Relaxed structures from a DFT study of these cases:
- a 2-atom Ti cluster on bare TaC(100)
- a single Ti adatom on bare TaC(100)
- a 3-atom Ti cluster on bare TaC(100)
- a 4-atom Ti cluster on bare TaC(100)
- a 5-atom Ti cluster on bare TaC(100)
- a 6-atom Ti cluster on bare TaC(100)

They can include metastable forms and reference structures, such as a clean host or a free molecule. Learned potentials proposed many of the starting structures, and made any amorphous part.

A slab (C52Ta52Ti3, net moment 3 μB), relaxed in RPBE with the first 52 atoms held:
107
Lattice="11.3545 0 0 0 11.3545 0 0 0 25.2" pbc="T T F"
C 0 0 2
Ta 2.184 0.437 2
C 4.367 0.873 2
Ta 6.551 1.31 2
C 8.734 1.747 2
Ta 10.918 2.184 2
C 1.747 2.62 2
Ta 3.93 3.057 2
C 6.114 3.494 2
Ta 8.298 3.93 2
C 10.481 4.367 2
Ta 1.31 4.804 2
C 3.494 5.24 2
Ta 5.677 5.677 2
C 7.861 6.114 2
Ta 10.044 6.551 2
C 0.873 6.987 2
Ta 3.057 7.424 2
C 5.24 7.861 2
Ta 7.424 8.298 2
C 9.608 8.734 2
Ta 0.437 9.171 2
C 2.62 9.608 2
Ta 4.804 10.044 2
C 6.987 10.481 2
Ta 9.171 10.918 2
Ta 0 0 4.227
C 2.184 0.437 4.227
Ta 4.367 0.873 4.227
C 6.551 1.31 4.227
Ta 8.734 1.747 4.227
C 10.918 2.184 4.227
Ta 1.747 2.62 4.227
C 3.93 3.057 4.227
Ta 6.114 3.494 4.227
C 8.298 3.93 4.227
Ta 10.481 4.367 4.227
C 1.31 4.804 4.227
Ta 3.494 5.24 4.227
C 5.677 5.677 4.227
Ta 7.861 6.114 4.227
C 10.044 6.551 4.227
Ta 0.873 6.987 4.227
C 3.057 7.424 4.227
Ta 5.24 7.861 4.227
C 7.424 8.298 4.227
Ta 9.608 8.734 4.227
C 0.437 9.171 4.227
Ta 2.62 9.608 4.227
C 4.804 10.044 4.227
Ta 6.987 10.481 4.227
C 9.171 10.918 4.227
Ta 6.539 1.303 6.432
Ta 10.934 2.171 6.438
Ta 3.926 3.034 6.437
Ta 8.301 3.933 6.425
Ta 1.309 4.805 6.416
Ta 5.676 5.68 6.418
Ta 10.051 6.562 6.434
Ta 3.051 7.437 6.442
Ta 7.416 8.301 6.428
Ta 9.181 10.916 6.43
C 11.352 0.005 6.509
C 4.37 0.875 6.512
C 8.736 1.749 6.496
C 1.748 2.623 6.521
C 6.115 3.492 6.496
C 10.482 4.37 6.498
C 3.494 5.237 6.501
C 7.862 6.116 6.497
C 0.874 6.985 6.516
C 5.239 7.855 6.517
C 9.6 8.736 6.528
C 2.619 9.606 6.452
C 6.99 10.484 6.526
Ta 2.189 0.42 6.551
Ta 0.449 9.193 6.564
Ta 4.781 10.055 6.561
Ta 8.723 1.769 8.593
Ta 1.738 2.677 8.642
Ta 6.123 3.51 8.593
Ta 10.465 4.367 8.596
Ta 3.504 5.243 8.598
Ta 7.87 6.105 8.596
Ta 0.868 6.937 8.641
Ta 5.267 7.812 8.641
Ta 9.57 8.712 8.636
Ta 2.633 9.538 8.644
Ta 7.025 10.492 8.631
Ta 11.289 0.035 8.701
C 2.184 0.453 8.715
Ta 4.42 0.924 8.706
C 6.565 1.32 8.799
C 10.909 2.197 8.806
C 3.942 3.064 8.805
C 8.301 3.935 8.786
C 1.31 4.806 8.805
C 5.68 5.671 8.796
C 10.035 6.548 8.802
C 3.062 7.39 8.801
C 7.428 8.294 8.809
C 0.43 9.172 8.8
C 4.808 10.038 8.8
C 9.158 10.926 8.811
Ti 2.208 0.331 10.72
Ti 0.87 9.397 10.786
Ti 4.305 10.039 10.785

A slab (C52Ta52Ti3, net moment 1.6 μB), relaxed in PBEsol with the first 52 atoms held:
107
Lattice="11.3545 0 0 0 11.3545 0 0 0 25.2" pbc="T T F"
C 0 0 2
Ta 2.184 0.437 2
C 4.367 0.873 2
Ta 6.551 1.31 2
C 8.734 1.747 2
Ta 10.918 2.184 2
C 1.747 2.62 2
Ta 3.93 3.057 2
C 6.114 3.494 2
Ta 8.298 3.93 2
C 10.481 4.367 2
Ta 1.31 4.804 2
C 3.494 5.24 2
Ta 5.677 5.677 2
C 7.861 6.114 2
Ta 10.044 6.551 2
C 0.873 6.987 2
Ta 3.057 7.424 2
C 5.24 7.861 2
Ta 7.424 8.298 2
C 9.608 8.734 2
Ta 0.437 9.171 2
C 2.62 9.608 2
Ta 4.804 10.044 2
C 6.987 10.481 2
Ta 9.171 10.918 2
Ta 0 0 4.227
C 2.184 0.437 4.227
Ta 4.367 0.873 4.227
C 6.551 1.31 4.227
Ta 8.734 1.747 4.227
C 10.918 2.184 4.227
Ta 1.747 2.62 4.227
C 3.93 3.057 4.227
Ta 6.114 3.494 4.227
C 8.298 3.93 4.227
Ta 10.481 4.367 4.227
C 1.31 4.804 4.227
Ta 3.494 5.24 4.227
C 5.677 5.677 4.227
Ta 7.861 6.114 4.227
C 10.044 6.551 4.227
Ta 0.873 6.987 4.227
C 3.057 7.424 4.227
Ta 5.24 7.861 4.227
C 7.424 8.298 4.227
Ta 9.608 8.734 4.227
C 0.437 9.171 4.227
Ta 2.62 9.608 4.227
C 4.804 10.044 4.227
Ta 6.987 10.481 4.227
C 9.171 10.918 4.227
Ta 6.539 1.304 6.393
Ta 10.931 2.17 6.396
Ta 3.928 3.035 6.395
Ta 8.3 3.933 6.387
Ta 1.31 4.805 6.381
Ta 5.675 5.679 6.381
Ta 10.053 6.559 6.394
Ta 3.051 7.438 6.404
Ta 7.418 8.299 6.388
C 2.62 9.607 6.396
Ta 9.179 10.917 6.39
C 11.351 0.005 6.464
Ta 2.189 0.42 6.478
C 4.372 0.876 6.465
C 8.736 1.748 6.454
C 1.748 2.623 6.472
C 6.115 3.491 6.454
C 10.482 4.37 6.455
C 3.494 5.239 6.456
C 7.862 6.115 6.454
C 0.875 6.984 6.467
C 5.24 7.854 6.468
C 9.601 8.736 6.478
Ta 0.454 9.192 6.497
Ta 4.78 10.053 6.497
C 6.991 10.483 6.477
Ta 8.723 1.766 8.518
Ta 6.121 3.508 8.519
Ta 10.466 4.365 8.519
Ta 3.503 5.246 8.522
Ta 7.87 6.104 8.52
Ta 9.57 8.711 8.549
Ta 2.631 9.544 8.545
Ta 7.026 10.49 8.546
Ta 11.292 0.029 8.608
C 2.183 0.454 8.622
Ta 4.417 0.919 8.612
Ta 1.737 2.679 8.552
Ta 0.868 6.939 8.556
Ta 5.266 7.813 8.555
C 6.562 1.316 8.709
C 10.911 2.193 8.712
C 3.941 3.062 8.711
C 8.301 3.933 8.695
C 1.309 4.806 8.709
C 5.68 5.672 8.703
C 10.036 6.548 8.709
C 3.062 7.392 8.72
C 7.429 8.294 8.713
C 0.429 9.169 8.717
C 4.81 10.037 8.717
C 9.161 10.923 8.718
Ti 2.211 0.317 10.581
Ti 4.232 10.007 10.648
Ti 0.96 9.378 10.651

A slab (C52Ta52Ti4, net moment 2.7 μB), relaxed in r2SCAN+rVV10 with the first 52 atoms held:
108
Lattice="11.3545 0 0 0 11.3545 0 0 0 25.2" pbc="T T F"
C 0 0 2
Ta 2.184 0.437 2
C 4.367 0.873 2
Ta 6.551 1.31 2
C 8.734 1.747 2
Ta 10.918 2.184 2
C 1.747 2.62 2
Ta 3.93 3.057 2
C 6.114 3.494 2
Ta 8.298 3.93 2
C 10.481 4.367 2
Ta 1.31 4.804 2
C 3.494 5.24 2
Ta 5.677 5.677 2
C 7.861 6.114 2
Ta 10.044 6.551 2
C 0.873 6.987 2
Ta 3.057 7.424 2
C 5.24 7.861 2
Ta 7.424 8.298 2
C 9.608 8.734 2
Ta 0.437 9.171 2
C 2.62 9.608 2
Ta 4.804 10.044 2
C 6.987 10.481 2
Ta 9.171 10.918 2
Ta 0 0 4.227
C 2.184 0.437 4.227
Ta 4.367 0.873 4.227
C 6.551 1.31 4.227
Ta 8.734 1.747 4.227
C 10.918 2.184 4.227
Ta 1.747 2.62 4.227
C 3.93 3.057 4.227
Ta 6.114 3.494 4.227
C 8.298 3.93 4.227
Ta 10.481 4.367 4.227
C 1.31 4.804 4.227
Ta 3.494 5.24 4.227
C 5.677 5.677 4.227
Ta 7.861 6.114 4.227
C 10.044 6.551 4.227
Ta 0.873 6.987 4.227
C 3.057 7.424 4.227
Ta 5.24 7.861 4.227
C 7.424 8.298 4.227
Ta 9.608 8.734 4.227
C 0.437 9.171 4.227
Ta 2.62 9.608 4.227
C 4.804 10.044 4.227
Ta 6.987 10.481 4.227
C 9.171 10.918 4.227
Ta 2.198 0.432 6.394
Ta 10.909 2.172 6.396
Ta 3.936 3.044 6.398
Ta 8.3 3.915 6.394
Ta 1.31 4.804 6.385
Ta 5.675 5.692 6.394
Ta 10.039 6.563 6.398
Ta 3.066 7.435 6.397
Ta 0.422 9.175 6.394
C 6.987 10.481 6.407
C 0.005 -0.001 6.48
C 4.368 0.878 6.476
Ta 6.558 1.278 6.507
C 8.738 1.748 6.476
C 1.749 2.62 6.465
C 6.115 3.496 6.488
C 10.482 4.367 6.464
C 3.493 5.241 6.464
C 7.859 6.111 6.488
C 0.871 6.988 6.465
C 5.237 7.859 6.476
Ta 7.417 8.329 6.507
C 9.607 8.729 6.476
C 2.616 9.608 6.48
Ta 4.816 10.048 6.494
Ta 9.159 10.915 6.494
Ta 1.736 2.634 8.534
Ta 10.5 4.381 8.533
Ta 3.474 5.226 8.533
Ta 0.884 6.974 8.534
Ta 0.045 0.017 8.573
Ta 4.308 0.925 8.623
Ta 8.774 1.819 8.623
Ta 6.096 3.533 8.56
Ta 7.879 6.074 8.56
Ta 5.201 7.788 8.623
Ta 9.666 8.682 8.622
Ta 2.575 9.59 8.573
C 4.777 10.041 8.639
Ta 6.987 10.481 8.596
C 9.197 10.921 8.639
C 2.179 0.45 8.729
C 6.551 1.328 8.716
C 10.928 2.2 8.717
C 3.925 3.07 8.725
C 8.303 3.939 8.729
C 1.31 4.804 8.7
C 5.672 5.668 8.73
C 10.05 6.538 8.725
C 3.046 7.408 8.717
C 7.423 8.28 8.716
C 0.441 9.158 8.729
Ti 4.839 10.055 10.623
Ti 9.136 10.908 10.623
Ti 6.663 0.771 10.706
Ti 7.311 8.836 10.706

A slab (C52Ta52Ti4, net moment 6.4 μB), relaxed in r2SCAN+rVV10 with the first 52 atoms held:
108
Lattice="11.3545 0 0 0 11.3545 0 0 0 25.2" pbc="T T F"
C 0 0 2
Ta 2.184 0.437 2
C 4.367 0.873 2
Ta 6.551 1.31 2
C 8.734 1.747 2
Ta 10.918 2.184 2
C 1.747 2.62 2
Ta 3.93 3.057 2
C 6.114 3.494 2
Ta 8.298 3.93 2
C 10.481 4.367 2
Ta 1.31 4.804 2
C 3.494 5.24 2
Ta 5.677 5.677 2
C 7.861 6.114 2
Ta 10.044 6.551 2
C 0.873 6.987 2
Ta 3.057 7.424 2
C 5.24 7.861 2
Ta 7.424 8.298 2
C 9.608 8.734 2
Ta 0.437 9.171 2
C 2.62 9.608 2
Ta 4.804 10.044 2
C 6.987 10.481 2
Ta 9.171 10.918 2
Ta 0 0 4.227
C 2.184 0.437 4.227
Ta 4.367 0.873 4.227
C 6.551 1.31 4.227
Ta 8.734 1.747 4.227
C 10.918 2.184 4.227
Ta 1.747 2.62 4.227
C 3.93 3.057 4.227
Ta 6.114 3.494 4.227
C 8.298 3.93 4.227
Ta 10.481 4.367 4.227
C 1.31 4.804 4.227
Ta 3.494 5.24 4.227
C 5.677 5.677 4.227
Ta 7.861 6.114 4.227
C 10.044 6.551 4.227
Ta 0.873 6.987 4.227
C 3.057 7.424 4.227
Ta 5.24 7.861 4.227
C 7.424 8.298 4.227
Ta 9.608 8.734 4.227
C 0.437 9.171 4.227
Ta 2.62 9.608 4.227
C 4.804 10.044 4.227
Ta 6.987 10.481 4.227
C 9.171 10.918 4.227
Ta 2.196 0.428 6.392
Ta 10.908 2.166 6.396
Ta 3.948 3.047 6.396
Ta 8.288 3.918 6.392
Ta 1.31 4.804 6.38
Ta 5.686 5.689 6.392
Ta 10.027 6.56 6.396
Ta 3.067 7.441 6.396
Ta 0.425 9.18 6.392
C 6.987 10.481 6.419
C 0.004 0 6.498
C 4.367 0.878 6.482
Ta 6.559 1.292 6.516
C 8.739 1.748 6.482
C 1.751 2.619 6.469
C 6.114 3.498 6.498
C 10.48 4.363 6.469
C 3.495 5.244 6.469
C 7.86 6.11 6.498
C 0.87 6.988 6.469
C 5.235 7.86 6.482
Ta 7.416 8.316 6.516
C 9.608 8.729 6.482
C 2.616 9.608 6.498
Ta 4.822 10.053 6.516
Ta 9.152 10.91 6.516
Ta 1.733 2.638 8.536
Ta 10.499 4.381 8.536
Ta 3.476 5.227 8.536
Ta 0.887 6.969 8.536
Ta 0.036 0.016 8.596
Ta 4.298 0.923 8.634
Ta 8.784 1.815 8.634
Ta 6.098 3.53 8.596
Ta 7.877 6.078 8.596
Ta 5.191 7.792 8.633
Ta 9.676 8.685 8.633
Ta 2.584 9.591 8.596
Ta 6.987 10.481 8.606
C 2.175 0.449 8.74
C 6.552 1.326 8.674
C 10.929 2.196 8.726
C 3.918 3.068 8.726
C 8.31 3.939 8.74
C 1.31 4.804 8.711
C 5.665 5.669 8.74
C 10.057 6.54 8.726
C 3.046 7.412 8.726
C 7.423 8.282 8.675
C 0.445 9.159 8.74
C 4.788 10.046 8.675
C 9.187 10.916 8.675
Ti 6.601 1.088 10.669
Ti 7.374 8.52 10.669
Ti 5.03 10.096 10.67
Ti 8.945 10.867 10.67

A slab (C52Ta52Ti4, net moment 3.5 μB), relaxed in r2SCAN+rVV10 with the first 52 atoms held:
108
Lattice="11.3545 0 0 0 11.3545 0 0 0 25.2" pbc="T T F"
C 0 0 2
Ta 2.184 0.437 2
C 4.367 0.873 2
Ta 6.551 1.31 2
C 8.734 1.747 2
Ta 10.918 2.184 2
C 1.747 2.62 2
Ta 3.93 3.057 2
C 6.114 3.494 2
Ta 8.298 3.93 2
C 10.481 4.367 2
Ta 1.31 4.804 2
C 3.494 5.24 2
Ta 5.677 5.677 2
C 7.861 6.114 2
Ta 10.044 6.551 2
C 0.873 6.987 2
Ta 3.057 7.424 2
C 5.24 7.861 2
Ta 7.424 8.298 2
C 9.608 8.734 2
Ta 0.437 9.171 2
C 2.62 9.608 2
Ta 4.804 10.044 2
C 6.987 10.481 2
Ta 9.171 10.918 2
Ta 0 0 4.227
C 2.184 0.437 4.227
Ta 4.367 0.873 4.227
C 6.551 1.31 4.227
Ta 8.734 1.747 4.227
C 10.918 2.184 4.227
Ta 1.747 2.62 4.227
C 3.93 3.057 4.227
Ta 6.114 3.494 4.227
C 8.298 3.93 4.227
Ta 10.481 4.367 4.227
C 1.31 4.804 4.227
Ta 3.494 5.24 4.227
C 5.677 5.677 4.227
Ta 7.861 6.114 4.227
C 10.044 6.551 4.227
Ta 0.873 6.987 4.227
C 3.057 7.424 4.227
Ta 5.24 7.861 4.227
C 7.424 8.298 4.227
Ta 9.608 8.734 4.227
C 0.437 9.171 4.227
Ta 2.62 9.608 4.227
C 4.804 10.044 4.227
Ta 6.987 10.481 4.227
C 9.171 10.918 4.227
Ta 2.199 0.427 6.395
Ta 10.907 2.167 6.394
Ta 3.946 3.045 6.396
Ta 8.293 3.922 6.392
Ta 1.31 4.804 6.382
Ta 5.682 5.686 6.392
Ta 10.029 6.562 6.397
Ta 3.067 7.441 6.394
Ta 0.422 9.181 6.394
C 6.987 10.481 6.42
C 0.004 0 6.487
C 4.368 0.878 6.481
Ta 6.56 1.287 6.515
C 8.739 1.749 6.482
C 1.751 2.62 6.469
C 6.115 3.499 6.5
C 10.481 4.365 6.467
C 3.494 5.242 6.467
C 7.86 6.109 6.5
C 0.869 6.988 6.469
C 5.236 7.859 6.482
Ta 7.415 8.321 6.515
C 9.607 8.729 6.481
C 2.616 9.607 6.487
Ta 4.819 10.053 6.51
Ta 9.155 10.909 6.51
Ta 1.735 2.642 8.536
Ta 10.504 4.383 8.537
Ta 3.471 5.225 8.537
Ta 0.885 6.966 8.536
Ta 0.048 0.024 8.585
Ta 4.304 0.935 8.63
Ta 8.777 1.826 8.63
Ta 6.095 3.535 8.587
Ta 7.879 6.073 8.587
Ta 5.198 7.782 8.63
Ta 9.671 8.673 8.63
Ta 2.573 9.583 8.585
Ta 6.987 10.481 8.616
C 2.177 0.45 8.743
C 6.554 1.325 8.704
C 10.929 2.198 8.726
C 3.922 3.069 8.735
C 8.305 3.94 8.744
C 1.31 4.804 8.712
C 5.67 5.668 8.744
C 10.052 6.538 8.735
C 3.046 7.41 8.726
C 7.42 8.283 8.703
C 0.443 9.158 8.743
C 4.78 10.044 8.656
C 9.194 10.918 8.655
Ti 4.841 10.06 10.63
Ti 9.134 10.902 10.63
Ti 6.649 0.866 10.693
Ti 7.326 8.742 10.693

A slab (C52Ta52Ti4, net moment 5.1 μB), relaxed in r2SCAN+rVV10 with the first 52 atoms held:
108
Lattice="11.3545 0 0 0 11.3545 0 0 0 25.2" pbc="T T F"
C 0 0 2
Ta 2.184 0.437 2
C 4.367 0.873 2
Ta 6.551 1.31 2
C 8.734 1.747 2
Ta 10.918 2.184 2
C 1.747 2.62 2
Ta 3.93 3.057 2
C 6.114 3.494 2
Ta 8.298 3.93 2
C 10.481 4.367 2
Ta 1.31 4.804 2
C 3.494 5.24 2
Ta 5.677 5.677 2
C 7.861 6.114 2
Ta 10.044 6.551 2
C 0.873 6.987 2
Ta 3.057 7.424 2
C 5.24 7.861 2
Ta 7.424 8.298 2
C 9.608 8.734 2
Ta 0.437 9.171 2
C 2.62 9.608 2
Ta 4.804 10.044 2
C 6.987 10.481 2
Ta 9.171 10.918 2
Ta 0 0 4.227
C 2.184 0.437 4.227
Ta 4.367 0.873 4.227
C 6.551 1.31 4.227
Ta 8.734 1.747 4.227
C 10.918 2.184 4.227
Ta 1.747 2.62 4.227
C 3.93 3.057 4.227
Ta 6.114 3.494 4.227
C 8.298 3.93 4.227
Ta 10.481 4.367 4.227
C 1.31 4.804 4.227
Ta 3.494 5.24 4.227
C 5.677 5.677 4.227
Ta 7.861 6.114 4.227
C 10.044 6.551 4.227
Ta 0.873 6.987 4.227
C 3.057 7.424 4.227
Ta 5.24 7.861 4.227
C 7.424 8.298 4.227
Ta 9.608 8.734 4.227
C 0.437 9.171 4.227
Ta 2.62 9.608 4.227
C 4.804 10.044 4.227
Ta 6.987 10.481 4.227
C 9.171 10.918 4.227
Ta 2.181 0.433 6.379
Ta 6.549 1.307 6.394
Ta 10.926 2.206 6.408
Ta 3.91 3.07 6.408
Ta 8.308 3.937 6.398
Ta 5.669 5.677 6.391
C 0.874 6.985 6.415
Ta 7.432 8.297 6.392
Ta 0.445 9.151 6.425
Ta 4.796 10.038 6.4
Ta 9.175 10.915 6.385
C 0 0.001 6.475
C 4.365 0.871 6.473
C 8.735 1.749 6.47
C 1.745 2.618 6.49
C 6.111 3.492 6.47
C 10.477 4.365 6.484
Ta 1.304 4.819 6.52
C 3.496 5.236 6.483
C 7.857 6.113 6.495
Ta 10.068 6.541 6.505
Ta 3.039 7.403 6.506
C 5.247 7.86 6.496
C 9.61 8.739 6.486
C 2.62 9.609 6.486
C 6.987 10.48 6.471
Ta 4.383 0.875 8.543
Ta 8.729 1.73 8.54
Ta 6.126 3.473 8.54
Ta 6.978 10.491 8.542
Ta 11.347 11.339 8.549
Ta 1.754 2.569 8.592
Ta 10.429 4.324 8.641
Ta 3.557 5.216 8.635
Ta 7.825 6.107 8.569
Ta 0.869 7.023 8.575
Ta 5.274 7.885 8.571
Ta 9.579 8.777 8.586
Ta 2.63 9.655 8.587
C 2.185 0.433 8.733
C 6.548 1.308 8.718
C 10.905 2.174 8.732
C 3.941 3.048 8.735
C 8.286 3.924 8.73
C 1.312 4.782 8.663
C 5.688 5.673 8.735
C 10.031 6.555 8.72
C 3.073 7.426 8.722
C 7.418 8.302 8.731
C 4.813 10.049 8.728
C 9.168 10.922 8.723
C 0.434 9.186 8.757
Ti 1.311 4.781 10.687
Ti 10.606 6.625 10.743
Ti 2.52 7.262 10.744
Ti 0.958 6.47 12.811

A slab (C52Ta52Ti4), relaxed in RPBE with the first 52 atoms held:
108
Lattice="11.3545 0 0 0 11.3545 0 0 0 25.2" pbc="T T F"
C 0 0 2
Ta 2.184 0.437 2
C 4.367 0.873 2
Ta 6.551 1.31 2
C 8.734 1.747 2
Ta 10.918 2.184 2
C 1.747 2.62 2
Ta 3.93 3.057 2
C 6.114 3.494 2
Ta 8.298 3.93 2
C 10.481 4.367 2
Ta 1.31 4.804 2
C 3.494 5.24 2
Ta 5.677 5.677 2
C 7.861 6.114 2
Ta 10.044 6.551 2
C 0.873 6.987 2
Ta 3.057 7.424 2
C 5.24 7.861 2
Ta 7.424 8.298 2
C 9.608 8.734 2
Ta 0.437 9.171 2
C 2.62 9.608 2
Ta 4.804 10.044 2
C 6.987 10.481 2
Ta 9.171 10.918 2
Ta 0 0 4.227
C 2.184 0.437 4.227
Ta 4.367 0.873 4.227
C 6.551 1.31 4.227
Ta 8.734 1.747 4.227
C 10.918 2.184 4.227
Ta 1.747 2.62 4.227
C 3.93 3.057 4.227
Ta 6.114 3.494 4.227
C 8.298 3.93 4.227
Ta 10.481 4.367 4.227
C 1.31 4.804 4.227
Ta 3.494 5.24 4.227
C 5.677 5.677 4.227
Ta 7.861 6.114 4.227
C 10.044 6.551 4.227
Ta 0.873 6.987 4.227
C 3.057 7.424 4.227
Ta 5.24 7.861 4.227
C 7.424 8.298 4.227
Ta 9.608 8.734 4.227
C 0.437 9.171 4.227
Ta 2.62 9.608 4.227
C 4.804 10.044 4.227
Ta 6.987 10.481 4.227
C 9.171 10.918 4.227
Ta 2.195 0.434 6.432
Ta 10.905 2.171 6.435
Ta 3.939 3.048 6.428
Ta 8.295 3.916 6.427
Ta 1.31 4.804 6.421
Ta 5.68 5.692 6.427
Ta 10.036 6.56 6.428
Ta 3.07 7.437 6.435
Ta 0.426 9.173 6.432
C 6.987 10.481 6.435
C 4.363 0.876 6.515
Ta 6.556 1.304 6.528
C 8.74 1.744 6.514
C 1.747 2.62 6.497
C 6.112 3.5 6.513
C 10.483 4.362 6.496
C 3.492 5.245 6.496
C 7.862 6.108 6.513
C 0.874 6.987 6.497
C 5.235 7.864 6.513
Ta 7.419 8.304 6.528
C 9.612 8.732 6.516
C 2.619 9.609 6.526
C 0.001 11.353 6.526
Ta 4.829 10.054 6.555
Ta 9.146 10.908 6.555
Ta 0.032 0.014 8.629
Ta 1.738 2.639 8.595
Ta 6.092 3.543 8.628
Ta 10.495 4.37 8.593
Ta 3.479 5.237 8.593
Ta 7.883 6.064 8.628
Ta 0.882 6.968 8.595
Ta 2.588 9.593 8.629
Ta 6.987 10.481 8.625
Ta 4.312 0.911 8.692
C 6.548 1.336 8.701
Ta 8.775 1.791 8.691
Ta 5.199 7.817 8.691
C 7.427 8.272 8.701
Ta 9.663 8.697 8.692
C 2.176 0.441 8.815
C 10.929 2.185 8.809
C 3.915 3.072 8.793
C 8.309 3.936 8.809
C 1.31 4.804 8.785
C 5.666 5.672 8.809
C 10.06 6.535 8.793
C 3.045 7.423 8.809
C 0.444 9.166 8.814
C 4.797 10.051 8.835
C 9.178 10.911 8.836
Ti 6.571 1.318 10.707
Ti 7.402 8.29 10.707
Ti 5.499 10.192 10.868
Ti 8.473 10.77 10.869

A slab (C52Ta52Ti4), relaxed in PBEsol with the first 52 atoms held:
108
Lattice="11.3545 0 0 0 11.3545 0 0 0 25.2" pbc="T T F"
C 0 0 2
Ta 2.184 0.437 2
C 4.367 0.873 2
Ta 6.551 1.31 2
C 8.734 1.747 2
Ta 10.918 2.184 2
C 1.747 2.62 2
Ta 3.93 3.057 2
C 6.114 3.494 2
Ta 8.298 3.93 2
C 10.481 4.367 2
Ta 1.31 4.804 2
C 3.494 5.24 2
Ta 5.677 5.677 2
C 7.861 6.114 2
Ta 10.044 6.551 2
C 0.873 6.987 2
Ta 3.057 7.424 2
C 5.24 7.861 2
Ta 7.424 8.298 2
C 9.608 8.734 2
Ta 0.437 9.171 2
C 2.62 9.608 2
Ta 4.804 10.044 2
C 6.987 10.481 2
Ta 9.171 10.918 2
Ta 0 0 4.227
C 2.184 0.437 4.227
Ta 4.367 0.873 4.227
C 6.551 1.31 4.227
Ta 8.734 1.747 4.227
C 10.918 2.184 4.227
Ta 1.747 2.62 4.227
C 3.93 3.057 4.227
Ta 6.114 3.494 4.227
C 8.298 3.93 4.227
Ta 10.481 4.367 4.227
C 1.31 4.804 4.227
Ta 3.494 5.24 4.227
C 5.677 5.677 4.227
Ta 7.861 6.114 4.227
C 10.044 6.551 4.227
Ta 0.873 6.987 4.227
C 3.057 7.424 4.227
Ta 5.24 7.861 4.227
C 7.424 8.298 4.227
Ta 9.608 8.734 4.227
C 0.437 9.171 4.227
Ta 2.62 9.608 4.227
C 4.804 10.044 4.227
Ta 6.987 10.481 4.227
C 9.171 10.918 4.227
Ta 2.193 0.436 6.393
Ta 10.905 2.172 6.396
Ta 3.937 3.048 6.39
Ta 8.296 3.917 6.39
Ta 1.31 4.804 6.385
Ta 5.678 5.691 6.39
Ta 10.038 6.56 6.39
Ta 3.069 7.435 6.396
Ta 0.426 9.171 6.393
C 6.987 10.481 6.383
C 4.362 0.876 6.468
Ta 6.556 1.303 6.465
C 8.741 1.745 6.466
C 1.747 2.621 6.453
C 6.113 3.5 6.466
C 10.482 4.362 6.453
C 3.492 5.245 6.453
C 7.862 6.108 6.466
C 0.873 6.987 6.454
C 5.234 7.863 6.466
Ta 7.418 8.305 6.465
C 9.612 8.731 6.468
C 2.619 9.609 6.477
Ta 4.83 10.054 6.496
Ta 9.144 10.908 6.496
C 0.001 11.353 6.477
Ta 0.032 0.014 8.546
Ta 1.738 2.638 8.519
Ta 6.092 3.542 8.544
Ta 10.495 4.372 8.517
Ta 3.48 5.236 8.518
Ta 7.883 6.066 8.543
Ta 0.882 6.969 8.519
Ta 2.588 9.594 8.545
Ta 6.987 10.481 8.532
Ta 4.314 0.906 8.604
C 6.548 1.335 8.613
Ta 8.773 1.788 8.604
Ta 5.202 7.819 8.604
C 7.427 8.273 8.612
Ta 9.66 8.701 8.604
C 2.177 0.44 8.72
C 10.927 2.184 8.714
C 3.917 3.07 8.702
C 8.308 3.936 8.714
C 1.31 4.804 8.695
C 5.667 5.672 8.716
C 10.058 6.538 8.703
C 3.048 7.424 8.715
C 0.443 9.167 8.719
C 4.797 10.05 8.744
C 9.178 10.912 8.745
Ti 6.578 1.278 10.579
Ti 7.394 8.329 10.578
Ti 5.522 10.194 10.729
Ti 8.451 10.767 10.73
